Relaxed point defects in La5B4N9 (Pbcm)

Each is one defect in a periodic cell, named by the atoms that it adds and removes. Nearby atoms may have rearranged, and its site needn't be the most stable one. Unless it was free, the lattice is the bulk crystal's, which may come from another functional.

One B vacancy (B31La40N72, charge -3), relaxed in r2SCAN:
143
Lattice="-9.8044 0 7.7039 -9.8044 0 -7.7039 0 -12.6324 0" pbc="T T T"
La -9.63 -3.35 -7.556
La -9.751 -12.587 -5.777
N -8.053 -10.724 -5.815
N -11.358 -10.433 -5.78
B -7.434 -9.373 -5.769
La -9.827 -6.245 -5.799
N -11.562 -4.395 -5.778
B -12.188 -3.056 -5.777
N -8.357 -8.211 -5.724
N -11.322 -1.854 -5.691
N -8.364 -3.72 -5.537
B -12.018 -11.015 -4.577
N -6.167 -4.733 -4.609
B -7.66 -4.593 -4.628
N -13.485 -11.117 -4.505
N -11.236 -7.431 -4.169
N -8.418 -0.885 -4.031
La -6.464 -11.592 -3.888
La -6.472 -7.28 -3.915
La -13.182 -5.264 -3.885
La -9.712 -9.47 -3.844
La -9.901 -3.138 -3.815
La -13.181 -1.098 -3.827
N -8.388 -5.349 -3.622
N -11.208 -11.543 -3.538
N -13.508 -7.855 -3.191
N -6.124 -1.529 -3.204
B -12.039 -7.963 -3.132
B -7.594 -1.571 -3.107
N -15.764 -9.839 -2.069
B -4.284 -7.377 -1.976
N -5.253 -6.313 -1.981
La -6.271 -4.058 -1.951
N -13.625 -3.444 -2.042
N -8.31 -10.776 -1.895
La -13.345 -10.383 -1.944
La -3.567 -10.38 -1.932
N -5.968 -9.811 -1.851
B -7.41 -9.592 -1.901
N -11.358 -8.564 -1.943
N -8.045 -8.256 -1.917
B -14.073 -7.413 -1.888
N -15.052 -6.365 -1.904
La -9.734 -6.385 -1.948
N -11.304 -4.463 -1.907
B -12.185 -3.264 -1.917
N -8.242 -2.24 -1.927
B -5.552 -1.099 -1.915
B -15.317 -1.047 -1.94
La -9.855 -0.056 -1.91
N -14.303 -0.032 -1.943
N -4.582 -0.04 -1.899
La -15.997 -4.025 -1.836
N -3.838 -3.432 -1.85
N -11.561 -1.923 -1.817
B -11.984 -7.955 -0.735
B -2.268 -7.968 -0.736
N -3.738 -7.83 -0.681
B -17.354 -1.589 -0.728
B -7.592 -1.644 -0.719
N -15.889 -1.454 -0.654
N -13.443 -7.836 -0.631
N -6.123 -1.556 -0.631
N -1.38 -11.559 -0.303
N -11.219 -11.545 -0.292
N -8.398 -5.22 -0.323
N -18.404 -5.613 -0.159
La -6.399 -7.409 -0.059
La -3.349 -1.121 -0.052
La -6.404 -11.571 0.022
La -16.232 -11.539 0.041
La -19.513 -9.468 -0.006
La -9.697 -9.483 0.011
La -16.484 -7.059 0.039
La -13.194 -5.263 0.021
La -3.37 -5.22 0.021
La -9.912 -3.163 0.018
La -13.179 -1.039 -0.001
N -1.475 -7.495 0.338
N -11.136 -7.422 0.271
N -18.175 -1.053 0.292
N -8.409 -1.092 0.302
N -15.569 -4.534 0.501
N -13.502 -11.099 0.649
N -3.673 -11.111 0.627
N -6.108 -4.813 0.629
B -12.032 -10.993 0.732
B -2.206 -11.018 0.716
B -7.576 -4.699 0.713
B -15.331 -5.124 1.793
N -15.044 -12.593 1.937
La -9.75 -12.579 1.937
N -5.206 -12.627 1.909
B -4.239 -11.564 1.911
B -14.069 -11.545 1.942
N -8.06 -10.703 1.936
N -11.374 -10.409 1.928
B -7.4 -9.371 1.917
N -5.954 -9.202 1.888
La -3.509 -8.557 1.911
La -13.42 -8.548 1.89
N -8.277 -8.171 1.919
N -14.44 -6.287 1.92
La -9.852 -6.268 1.926
N -4.556 -6.302 1.915
B -5.543 -5.257 1.919
N -11.515 -4.383 1.937
N -8.22 -4.11 1.922
N -3.837 -2.869 1.864
La -16.083 -2.36 1.876
La -6.245 -2.277 1.919
N -11.276 -1.847 1.879
N -15.805 -9.157 1.96
B -12.156 -3.043 1.976
N -13.58 -2.847 2.155
B -12.017 -10.999 3.135
B -7.57 -4.704 3.136
N -13.486 -11.103 3.224
N -6.102 -4.812 3.205
N -11.239 -7.47 3.482
N -8.398 -1.105 3.565
La -6.413 -11.562 3.805
La -13.227 -5.19 3.781
La -9.713 -9.478 3.856
La -6.405 -7.416 3.921
La -9.889 -3.185 3.886
La -13.188 -1.063 3.88
N -11.183 -11.547 4.149
N -8.406 -5.233 4.153
B -12.058 -7.961 4.532
N -13.523 -7.833 4.455
N -6.094 -1.496 4.485
B -7.559 -1.637 4.58
B -7.401 -9.611 5.741
N -8.049 -8.282 5.727
N -11.334 -4.486 5.732
N -11.548 -1.937 5.705
N -8.297 -10.801 5.807
N -11.416 -8.547 5.752
La -9.791 -6.41 5.771
B -12.183 -3.272 5.774
N -8.191 -2.242 5.793
La -9.846 -0.098 5.797

One interstitial N atom (B32La40N73, charge +1), relaxed in r2SCAN:
145
Lattice="-9.8044 0 7.7039 -9.8044 0 -7.7039 0 -12.6324 0" pbc="T T T"
La -9.766 -12.583 -5.779
N -11.357 -10.41 -5.772
La -9.86 -6.235 -5.778
N -11.535 -4.379 -5.781
N -8.231 -4.092 -5.776
B -12.188 -3.047 -5.784
N -11.311 -1.848 -5.784
N -8.064 -10.726 -5.743
N -8.227 -8.149 -5.726
B -7.573 -9.41 -5.644
B -12.021 -11.002 -4.575
B -7.576 -4.682 -4.569
N -13.489 -11.099 -4.499
N -6.107 -4.79 -4.486
N -11.176 -7.397 -4.161
N -8.407 -1.09 -4.146
La -13.196 -5.214 -3.897
La -6.435 -11.652 -3.813
La -9.747 -9.485 -3.785
La -9.9 -3.155 -3.846
La -13.19 -1.07 -3.832
La -6.415 -7.32 -3.694
N -11.211 -11.542 -3.539
N -8.391 -5.223 -3.54
N -13.474 -7.811 -3.238
N -6.121 -1.535 -3.204
B -12.01 -7.923 -3.143
B -7.592 -1.642 -3.122
N -15.767 -9.764 -2.135
N -5.963 -9.776 -1.983
B -14.036 -7.353 -1.958
N -15.04 -6.317 -1.971
La -16.075 -4.039 -1.961
N -8.301 -10.763 -1.924
La -13.358 -10.365 -1.945
La -3.533 -10.366 -1.943
B -7.406 -9.574 -1.936
N -11.362 -8.531 -1.938
N -8.043 -8.233 -1.897
B -4.216 -7.368 -1.9
La -9.75 -6.361 -1.917
N -5.197 -6.311 -1.877
N -11.313 -4.452 -1.923
La -6.261 -4.032 -1.906
N -13.642 -3.436 -1.949
N -3.837 -3.431 -1.932
B -12.194 -3.254 -1.937
N -8.239 -2.23 -1.917
N -11.548 -1.921 -1.936
B -15.356 -1.103 -1.947
B -5.545 -1.089 -1.918
La -9.855 -0.061 -1.916
N -14.406 -0.024 -1.932
N -4.585 -0.021 -1.934
B -12.001 -7.918 -0.74
B -2.188 -7.948 -0.716
N -13.455 -7.751 -0.674
B -17.394 -1.644 -0.739
N -15.921 -1.563 -0.661
B -7.585 -1.621 -0.717
N -3.657 -7.838 -0.625
N -6.114 -1.529 -0.634
N -11.17 -11.531 -0.295
N -1.37 -11.527 -0.303
N -18.2 -5.235 -0.301
N -8.413 -5.219 -0.291
La -16.244 -11.638 -0.077
La -16.229 -7.301 -0.141
La -6.405 -11.533 0.035
La -19.484 -9.484 -0.023
La -9.693 -9.469 0.014
La -6.41 -7.367 0.015
La -13.187 -5.198 0.019
La -3.388 -5.22 0.026
La -0.095 -3.155 -0.009
La -9.9 -3.147 0.004
La -13.181 -1.079 -0.041
La -3.386 -1.065 -0.024
N -11.182 -7.415 0.311
N -1.359 -7.42 0.308
N -18.203 -1.076 0.282
N -8.406 -1.074 0.301
N -13.464 -11.183 0.629
N -3.668 -11.098 0.628
N -15.916 -4.795 0.639
N -6.119 -4.765 0.637
B -12.008 -11.005 0.723
B -2.2 -10.993 0.719
B -17.384 -4.684 0.724
B -7.588 -4.669 0.725
N -15.382 -9.381 1.044
N -5.954 -9.191 1.846
N -15.088 -12.591 1.915
La -9.756 -12.562 1.922
N -5.207 -12.606 1.905
B -14.066 -11.585 1.912
B -4.239 -11.543 1.913
N -8.06 -10.688 1.913
N -11.376 -10.39 1.928
B -7.403 -9.36 1.907
La -3.513 -8.56 1.909
La -13.217 -8.45 1.911
N -14.373 -6.291 1.923
N -4.587 -6.282 1.913
La -9.834 -6.237 1.928
B -15.351 -5.241 1.928
B -5.552 -5.215 1.921
N -11.552 -4.374 1.92
N -8.238 -4.072 1.926
B -12.195 -3.038 1.922
N -13.645 -2.855 1.921
N -3.832 -2.874 1.919
La -16.064 -2.256 1.918
La -6.268 -2.246 1.919
N -11.314 -1.841 1.923
N -8.274 -8.155 1.95
N -15.82 -9.143 2.215
B -12.048 -10.988 3.121
B -7.583 -4.673 3.127
N -13.523 -11.094 3.193
N -6.114 -4.769 3.207
N -8.415 -1.073 3.548
N -11.17 -7.398 3.552
La -6.423 -11.565 3.792
La -9.704 -9.47 3.841
La -6.397 -7.419 3.848
La -13.185 -5.207 3.826
La -9.901 -3.148 3.845
La -13.177 -1.074 3.885
N -8.408 -5.212 4.148
N -11.236 -11.534 4.152
N -13.458 -7.781 4.509
N -6.121 -1.54 4.471
B -11.996 -7.922 4.584
B -7.593 -1.626 4.562
B -7.398 -9.571 5.728
N -8.293 -10.763 5.796
N -11.349 -8.54 5.778
N -8.036 -8.231 5.784
La -9.749 -6.366 5.767
N -11.314 -4.451 5.782
B -12.193 -3.251 5.779
N -8.246 -2.231 5.763
N -11.547 -1.918 5.778
La -9.861 -0.053 5.765

One interstitial N atom (B32La40N73, charge +3), loosely relaxed in r2SCAN:
145
Lattice="-9.8044 0 7.7039 -9.8044 0 -7.7039 0 -12.6324 0" pbc="T T T"
La -9.799 -12.612 -5.788
N -8.031 -10.74 -5.79
N -11.358 -10.442 -5.79
B -7.992 -9.411 -5.795
N -8.163 -8.094 -5.804
La -9.91 -6.222 -5.797
N -11.543 -4.382 -5.799
N -8.244 -4.105 -5.793
B -12.197 -3.051 -5.793
N -11.318 -1.852 -5.793
B -12.026 -11.01 -4.583
B -7.589 -4.701 -4.593
N -13.491 -11.112 -4.499
N -6.119 -4.811 -4.51
N -11.206 -7.411 -4.187
N -8.415 -1.087 -4.142
La -13.203 -5.214 -3.903
La -9.909 -3.167 -3.855
La -13.199 -1.074 -3.838
La -6.438 -11.723 -3.744
La -9.792 -9.501 -3.698
La -6.441 -7.308 -3.72
N -8.392 -5.262 -3.564
N -11.211 -11.534 -3.536
B -12.031 -7.929 -3.159
N -13.494 -7.838 -3.233
N -6.133 -1.581 -3.206
B -7.608 -1.667 -3.125
La -3.543 -10.385 -1.953
N -5.963 -9.793 -1.971
N -11.357 -8.529 -1.956
B -14.025 -7.357 -1.95
N -15.023 -6.313 -1.97
La -16.081 -4.034 -1.97
N -3.846 -3.435 -1.958
N -8.308 -10.779 -1.918
La -13.345 -10.384 -1.912
B -7.406 -9.59 -1.946
N -8.046 -8.249 -1.942
B -4.236 -7.375 -1.947
La -9.745 -6.362 -1.926
N -5.234 -6.334 -1.932
N -11.324 -4.46 -1.947
La -6.281 -4.049 -1.913
N -13.649 -3.424 -1.923
B -12.197 -3.257 -1.945
N -8.254 -2.254 -1.921
N -11.552 -1.927 -1.947
B -15.36 -1.11 -1.949
B -5.554 -1.131 -1.92
La -9.868 -0.081 -1.916
N -14.414 -0.029 -1.923
N -4.615 -0.042 -1.95
N -15.767 -9.781 -1.811
B -11.972 -7.916 -0.761
B -2.229 -7.925 -0.734
N -3.69 -7.83 -0.66
N -13.42 -7.732 -0.664
B -17.411 -1.654 -0.746
N -15.937 -1.56 -0.663
B -7.595 -1.639 -0.724
N -6.123 -1.556 -0.634
N -11.219 -11.534 -0.311
N -1.407 -11.529 -0.343
N -18.198 -5.253 -0.322
N -8.403 -5.226 -0.303
La -16.245 -7.294 -0.191
La -16.229 -11.704 -0.084
La -13.173 -1.105 -0.056
La -6.414 -11.57 0.032
La -9.658 -9.501 0.018
La -6.392 -7.39 -0.001
La -13.219 -5.16 -0.008
La -3.395 -5.224 0.012
La -9.9 -3.157 -0.009
La -0.107 -3.163 -0.03
La -3.394 -1.078 -0.035
N -11.126 -7.442 0.298
N -1.401 -7.408 0.293
N -18.222 -1.087 0.274
N -8.416 -1.077 0.285
N -13.506 -11.14 0.643
N -3.687 -11.117 0.625
N -15.922 -4.798 0.62
N -6.105 -4.782 0.619
B -12.036 -10.995 0.715
B -2.221 -11.011 0.707
B -17.393 -4.694 0.706
B -7.571 -4.673 0.706
N -15.254 -9.181 1.427
N -15.082 -12.613 1.926
La -9.759 -12.576 1.914
N -5.229 -12.608 1.917
B -14.051 -11.62 1.924
B -4.254 -11.55 1.916
N -8.054 -10.69 1.918
N -11.366 -10.384 1.909
B -7.383 -9.366 1.917
N -5.937 -9.197 1.926
La -3.511 -8.57 1.913
La -12.88 -8.271 1.894
N -8.247 -8.154 1.91
N -14.402 -6.329 1.904
N -4.584 -6.295 1.909
La -9.767 -6.217 1.907
B -15.367 -5.266 1.905
B -5.542 -5.222 1.906
N -11.543 -4.394 1.911
N -8.222 -4.071 1.908
B -12.189 -3.06 1.914
N -13.643 -2.889 1.922
N -3.836 -2.875 1.919
La -16.069 -2.288 1.915
La -6.269 -2.251 1.915
N -11.321 -1.856 1.911
N -15.454 -9.622 2.459
B -12.018 -10.989 3.11
B -7.572 -4.67 3.11
N -13.485 -11.151 3.202
N -6.105 -4.776 3.194
N -11.15 -7.431 3.517
N -8.411 -1.074 3.539
La -6.408 -11.563 3.798
La -9.653 -9.492 3.813
La -6.391 -7.372 3.81
La -13.222 -5.159 3.814
La -9.899 -3.154 3.828
La -13.174 -1.105 3.883
N -11.196 -11.532 4.131
N -8.402 -5.223 4.121
N -13.449 -7.779 4.47
N -6.121 -1.541 4.468
B -11.992 -7.927 4.569
B -7.593 -1.629 4.554
N -8.301 -10.778 5.749
N -8.048 -8.249 5.737
La -9.749 -6.359 5.741
La -9.863 -0.079 5.746
B -7.405 -9.587 5.791
N -11.364 -8.527 5.766
N -11.324 -4.463 5.754
B -12.199 -3.261 5.764
N -8.251 -2.242 5.752
N -11.554 -1.93 5.774
La -9.797 -9.497 7.521

One interstitial La atom (B32La41N72, charge +3), relaxed in r2SCAN:
145
Lattice="-9.8044 0 7.7039 -9.8044 0 -7.7039 0 -12.6324 0" pbc="T T T"
N -8.107 -10.743 -5.975
La -9.798 -12.601 -5.784
N -11.361 -10.441 -5.796
N -8.394 -8.193 -5.831
N -11.573 -4.388 -5.768
N -8.283 -4.068 -5.767
B -12.221 -3.061 -5.778
N -11.346 -1.858 -5.784
B -7.561 -9.404 -5.703
La -9.913 -6.251 -5.733
B -11.996 -11.026 -4.6
B -7.615 -4.667 -4.567
N -13.455 -11.176 -4.496
N -6.142 -4.756 -4.492
N -8.402 -1.091 -4.181
N -11.268 -7.406 -4.127
La -6.395 -11.517 -3.911
La -13.17 -5.271 -3.863
La -13.237 -1.162 -3.865
La -9.695 -9.446 -3.805
La -6.439 -7.34 -3.787
La -9.918 -3.146 -3.848
N -11.181 -11.493 -3.524
N -8.422 -5.203 -3.535
B -7.578 -1.63 -3.156
N -6.107 -1.554 -3.231
B -12.048 -7.97 -3.085
N -13.524 -7.931 -3.132
N -8.229 -10.782 -2.009
La -13.06 -10.624 -2.012
La -16.069 -4.036 -1.986
N -11.547 -1.936 -1.957
B -15.397 -1.154 -1.987
La -3.534 -10.372 -1.918
B -7.369 -9.57 -1.909
N -11.323 -8.549 -1.906
N -8.042 -8.245 -1.928
B -4.182 -7.333 -1.927
La -9.732 -6.361 -1.907
N -5.171 -6.293 -1.94
N -11.334 -4.477 -1.915
La -6.319 -4.054 -1.898
N -13.648 -3.428 -1.913
N -3.862 -3.388 -1.94
B -12.189 -3.269 -1.938
N -8.241 -2.218 -1.95
B -5.558 -1.088 -1.946
N -14.464 -0.065 -1.945
La -9.788 -0.066 -1.948
N -4.603 -0.01 -1.939
B -17.256 -9.567 -1.808
B -14.049 -7.439 -1.843
N -15.004 -6.36 -1.841
N -5.929 -9.713 -1.732
N -15.883 -9.677 -1.291
B -17.466 -1.764 -0.805
B -11.919 -7.948 -0.697
B -2.222 -7.929 -0.663
N -15.989 -1.669 -0.717
B -7.592 -1.625 -0.745
N -6.124 -1.531 -0.656
N -13.38 -7.838 -0.566
N -3.686 -7.829 -0.628
N -11.085 -11.435 -0.367
N -1.424 -11.559 -0.332
N -18.215 -5.226 -0.29
N -8.377 -5.192 -0.305
La -16.553 -11.953 -0.087
La -6.329 -7.461 -0.057
La -16.556 -7.1 -0.117
La -13.246 -1.23 -0.073
La -6.404 -11.59 -0.016
La -19.543 -9.476 0.031
La -9.593 -9.456 -0.008
La -13.248 -5.175 0.004
La -3.411 -5.233 0.046
La -0.176 -3.178 -0.002
La -9.903 -3.15 -0.016
La -3.407 -1.075 -0.041
N -18.272 -1.155 0.212
N -11.07 -7.396 0.321
N -8.42 -1.076 0.269
N -1.423 -7.379 0.361
N -13.347 -11.424 0.602
N -3.699 -11.104 0.634
La -14.768 -9.506 0.638
N -6.076 -4.795 0.644
N -15.96 -4.732 0.648
B -11.934 -11.024 0.696
B -2.231 -11.019 0.702
B -7.539 -4.675 0.718
B -17.428 -4.62 0.739
N -15.117 -0.028 1.834
La -9.753 -12.573 1.889
N -5.227 -12.623 1.913
B -14.012 -11.769 1.889
B -4.246 -11.571 1.916
N -8.05 -10.689 1.913
N -11.405 -10.335 1.896
N -8.181 -8.143 1.877
N -14.456 -6.31 1.915
La -9.667 -6.2 1.919
B -15.397 -5.225 1.925
B -5.53 -5.245 1.936
N -11.525 -4.431 1.939
N -8.193 -4.076 1.926
B -12.18 -3.1 1.926
N -3.86 -2.877 1.932
La -6.277 -2.26 1.888
N -11.32 -1.888 1.881
B -7.355 -9.375 1.972
La -3.516 -8.582 1.977
N -4.577 -6.322 1.958
N -13.641 -2.953 1.96
La -16.085 -2.307 1.971
La -12.693 -7.993 2.138
N -5.918 -9.253 2.17
N -15.996 -9.291 2.53
N -13.512 -11.209 3.142
B -12.055 -10.981 3.086
B -7.556 -4.671 3.137
N -6.09 -4.798 3.225
N -8.423 -1.058 3.512
N -10.993 -7.428 3.641
La -6.405 -11.57 3.744
La -6.39 -7.343 3.842
La -9.916 -3.164 3.823
La -9.604 -9.518 3.858
La -13.305 -5.049 3.875
La -13.196 -1.1 3.904
N -11.225 -11.499 4.117
N -8.392 -5.227 4.142
N -6.144 -1.585 4.428
N -13.334 -7.713 4.515
B -7.619 -1.651 4.511
B -11.89 -7.911 4.679
N -8.259 -10.791 5.677
N -8.064 -8.233 5.71
N -8.299 -2.293 5.685
La -9.914 -0.067 5.719
La -9.791 -6.352 5.76
N -11.354 -4.449 5.775
B -12.215 -3.239 5.781
N -11.56 -1.915 5.773
N -11.321 -8.533 5.862

N in place of one La atom (B32La39N73, charge -4), relaxed in r2SCAN:
144
Lattice="-9.8044 0 7.7039 -9.8044 0 -7.7039 0 -12.6324 0" pbc="T T T"
N -8.251 -8.139 -5.869
La -9.677 -12.591 -5.796
N -11.359 -10.408 -5.761
La -9.839 -6.288 -5.767
N -11.556 -4.404 -5.75
N -8.243 -4.156 -5.755
B -12.186 -3.058 -5.782
N -11.288 -1.872 -5.767
B -7.419 -9.351 -5.617
N -8.166 -10.612 -5.439
B -12.001 -11.049 -4.567
N -13.467 -11.141 -4.484
N -6.121 -4.812 -4.46
B -7.588 -4.711 -4.548
N -8.39 -1.157 -4.182
N -11.161 -7.43 -4.12
La -6.352 -11.453 -4.017
La -13.206 -5.25 -3.864
La -9.902 -3.173 -3.851
La -9.719 -9.526 -3.829
La -6.423 -7.378 -3.765
La -13.161 -1.064 -3.804
N -11.154 -11.652 -3.6
N -8.412 -5.24 -3.514
N -13.459 -7.754 -3.204
N -6.104 -1.543 -3.203
B -12.012 -7.954 -3.101
B -7.567 -1.641 -3.133
N -15.817 -9.532 -2.717
N -13.636 -3.498 -1.988
N -14.339 -0.117 -1.954
N -8.281 -10.79 -1.865
La -3.526 -10.391 -1.92
N -5.953 -9.749 -1.882
B -7.405 -9.593 -1.897
N -11.406 -8.568 -1.89
N -8.066 -8.26 -1.907
B -4.215 -7.398 -1.891
B -14.064 -7.348 -1.928
La -9.771 -6.399 -1.91
N -15.069 -6.334 -1.929
N -5.167 -6.322 -1.879
N -11.314 -4.494 -1.893
La -16.092 -4.087 -1.91
La -6.258 -4.047 -1.921
N -3.847 -3.455 -1.881
B -12.195 -3.291 -1.933
N -8.23 -2.225 -1.924
N -11.527 -1.97 -1.944
B -15.362 -1.131 -1.901
B -5.549 -1.07 -1.926
La -9.853 -0.078 -1.915
N -4.556 -0.03 -1.913
La -13.657 -10.386 -1.791
N -15.916 -9.747 -1.194
B -12.053 -7.957 -0.701
B -2.173 -7.986 -0.706
B -17.362 -1.697 -0.696
B -7.588 -1.635 -0.715
N -3.643 -7.857 -0.611
N -13.52 -7.812 -0.63
N -15.888 -1.706 -0.65
N -6.121 -1.516 -0.638
N -1.353 -11.56 -0.28
N -18.202 -5.201 -0.314
N -8.43 -5.225 -0.293
N -11.081 -11.568 -0.224
La -6.395 -11.531 0.023
La -19.385 -9.521 0
La -9.704 -9.48 -0.006
La -16.233 -7.52 -0.021
La -6.41 -7.398 -0.017
La -3.395 -5.235 0.037
La -9.937 -3.158 0.002
La -0.099 -3.19 0.004
La -3.365 -1.082 -0.031
La -13.342 -1.019 0.033
La -13.226 -5.243 0.05
N -1.338 -7.471 0.318
N -11.227 -7.409 0.32
N -8.416 -1.126 0.319
N -18.218 -1.312 0.37
N -3.654 -11.123 0.646
N -6.131 -4.774 0.633
N -13.396 -11.123 0.65
B -2.182 -11.012 0.738
N -15.913 -4.802 0.669
B -17.379 -4.709 0.735
B -7.602 -4.679 0.721
B -11.946 -11.012 0.757
N -5.955 -9.184 1.735
La -9.762 -12.583 1.932
N -5.22 -12.619 1.912
B -14.005 -11.578 1.903
B -4.238 -11.57 1.935
N -8.045 -10.707 1.893
B -7.397 -9.375 1.862
La -3.535 -8.6 1.94
N -8.281 -8.172 1.903
La -9.862 -6.26 1.927
N -4.599 -6.29 1.913
B -5.561 -5.22 1.921
N -11.524 -4.396 1.912
N -8.246 -4.087 1.926
B -12.199 -3.072 1.937
N -3.828 -2.871 1.855
La -16.133 -2.193 1.89
La -6.262 -2.244 1.924
N -11.329 -10.387 1.966
La -13.378 -8.596 1.983
N -14.368 -6.298 1.964
B -15.355 -5.246 1.953
N -13.645 -2.951 1.966
N -11.325 -1.865 1.954
N -14.829 -0.098 1.999
N -15.786 -9.168 2.297
B -12.013 -11 3.15
B -7.584 -4.673 3.127
N -13.483 -11.043 3.216
N -6.113 -4.746 3.202
N -8.419 -1.128 3.536
N -11.201 -7.367 3.575
La -6.504 -11.629 3.84
La -9.677 -9.49 3.835
La -13.184 -5.242 3.832
La -13.222 -1.065 3.844
La -6.465 -7.416 3.857
La -9.915 -3.165 3.865
N -8.405 -5.226 4.145
N -11.217 -11.595 4.16
N -13.474 -7.846 4.521
N -6.139 -1.535 4.497
B -12.003 -7.943 4.593
B -7.599 -1.657 4.573
N -8.405 -10.744 5.536
N -11.34 -4.491 5.747
B -7.458 -9.584 5.762
N -11.352 -8.568 5.78
N -8.123 -8.217 5.831
La -9.735 -6.405 5.788
B -12.2 -3.278 5.791
N -8.248 -2.224 5.774
N -11.538 -1.957 5.814
La -9.815 -0.053 5.775

N in place of one La atom (B32La39N73, charge -1, atomic moments summing to 0.7 μB), loosely relaxed in r2SCAN:
144
Lattice="-9.8044 0 7.7039 -9.8044 0 -7.7039 0 -12.6324 0" pbc="T T T"
N -8.271 -8.101 -5.871
La -9.678 -12.594 -5.809
N -11.363 -10.436 -5.767
La -9.875 -6.262 -5.754
N -11.564 -4.405 -5.752
N -8.264 -4.126 -5.761
B -12.196 -3.065 -5.789
N -11.307 -1.87 -5.773
B -7.436 -9.316 -5.633
N -8.19 -10.579 -5.499
B -12.014 -11.043 -4.574
B -7.601 -4.691 -4.555
N -13.476 -11.179 -4.503
N -6.133 -4.771 -4.458
N -8.389 -1.128 -4.192
La -6.361 -11.432 -4.058
N -11.276 -7.412 -4.131
La -13.171 -5.269 -3.868
La -9.707 -9.498 -3.817
La -6.429 -7.338 -3.753
La -9.904 -3.16 -3.846
La -13.18 -1.165 -3.818
N -11.203 -11.535 -3.51
N -8.425 -5.239 -3.532
N -13.555 -7.901 -3.18
B -7.563 -1.636 -3.154
N -6.101 -1.546 -3.228
B -12.075 -7.984 -3.1
N -13.638 -3.497 -2.034
N -8.23 -2.231 -1.952
N -11.523 -1.976 -1.971
B -5.553 -1.075 -1.951
N -14.307 -0.119 -1.972
N -8.266 -10.788 -1.925
La -13.119 -10.618 -1.858
La -3.533 -10.391 -1.923
N -15.833 -9.952 -1.896
B -7.396 -9.585 -1.889
N -11.402 -8.562 -1.901
N -8.064 -8.255 -1.904
B -14.089 -7.39 -1.901
B -4.22 -7.395 -1.891
N -15.093 -6.366 -1.923
La -9.776 -6.388 -1.913
N -5.18 -6.324 -1.867
N -11.32 -4.498 -1.882
La -16.068 -4.048 -1.919
La -6.261 -4.045 -1.926
N -3.835 -3.448 -1.883
B -12.192 -3.294 -1.949
B -15.355 -1.104 -1.92
La -9.818 -0.089 -1.943
N -4.572 -0.024 -1.927
N -5.949 -9.724 -1.775
N -15.401 -9.723 -0.811
B -2.178 -7.982 -0.707
B -12.039 -7.945 -0.7
B -17.373 -1.681 -0.73
N -15.898 -1.683 -0.676
B -7.591 -1.642 -0.745
N -6.123 -1.531 -0.661
N -3.644 -7.85 -0.611
N -13.498 -7.781 -0.611
N -11.087 -11.478 -0.315
N -1.355 -11.548 -0.3
N -18.202 -5.249 -0.296
N -8.423 -5.222 -0.301
La -3.384 -1.106 -0.051
La -6.412 -11.595 -0.04
La -9.665 -9.451 -0.027
La -6.385 -7.427 -0.025
La -3.421 -5.226 0.032
La -9.939 -3.155 -0.014
La -0.109 -3.19 0.011
La -13.371 -1.076 0.034
La -19.457 -9.492 0.101
La -16.249 -7.288 0.105
La -13.185 -5.23 0.058
N -1.335 -7.487 0.326
N -11.196 -7.396 0.302
N -18.241 -1.288 0.326
N -8.418 -1.103 0.275
N -13.36 -11.192 0.63
N -3.662 -11.129 0.629
N -6.126 -4.775 0.635
B -11.93 -11.012 0.743
B -2.193 -11.025 0.723
N -15.936 -4.781 0.672
B -17.405 -4.687 0.74
B -7.598 -4.681 0.715
La -9.757 -12.591 1.9
N -5.239 -12.626 1.88
B -14.005 -11.603 1.873
B -4.237 -11.591 1.906
N -8.035 -10.703 1.878
B -7.393 -9.369 1.947
N -8.278 -8.168 1.907
N -14.404 -6.282 1.949
N -4.614 -6.301 1.938
La -9.861 -6.242 1.917
B -5.562 -5.219 1.919
N -11.525 -4.395 1.918
N -8.247 -4.074 1.919
B -12.203 -3.072 1.927
N -13.652 -2.966 1.936
N -3.842 -2.891 1.854
La -6.269 -2.264 1.888
La -16.162 -2.171 1.886
N -11.334 -1.862 1.932
N -11.329 -10.403 1.953
La -13.415 -8.601 1.969
La -3.533 -8.604 1.955
B -15.356 -5.198 1.964
N -14.854 -0.104 1.974
N -5.95 -9.164 2.054
N -15.81 -9.132 2.32
B -12.036 -11.018 3.133
B -7.607 -4.67 3.121
N -13.501 -11.049 3.188
N -6.135 -4.773 3.205
N -8.396 -1.078 3.51
N -11.207 -7.377 3.558
La -6.428 -11.652 3.744
La -9.773 -9.474 3.733
La -6.432 -7.278 3.803
La -13.192 -5.239 3.824
La -9.916 -3.152 3.836
La -13.244 -1.076 3.828
N -8.422 -5.242 4.136
N -11.237 -11.595 4.15
N -13.48 -7.836 4.518
B -7.59 -1.63 4.544
N -6.127 -1.505 4.471
B -12.013 -7.937 4.586
N -8.393 -10.748 5.422
B -7.722 -9.572 5.664
N -11.327 -4.494 5.747
N -8.243 -2.218 5.735
N -11.344 -8.543 5.773
N -7.984 -8.227 5.846
La -9.769 -6.388 5.778
B -12.192 -3.28 5.781
N -11.525 -1.96 5.795
La -9.87 -0.098 5.762
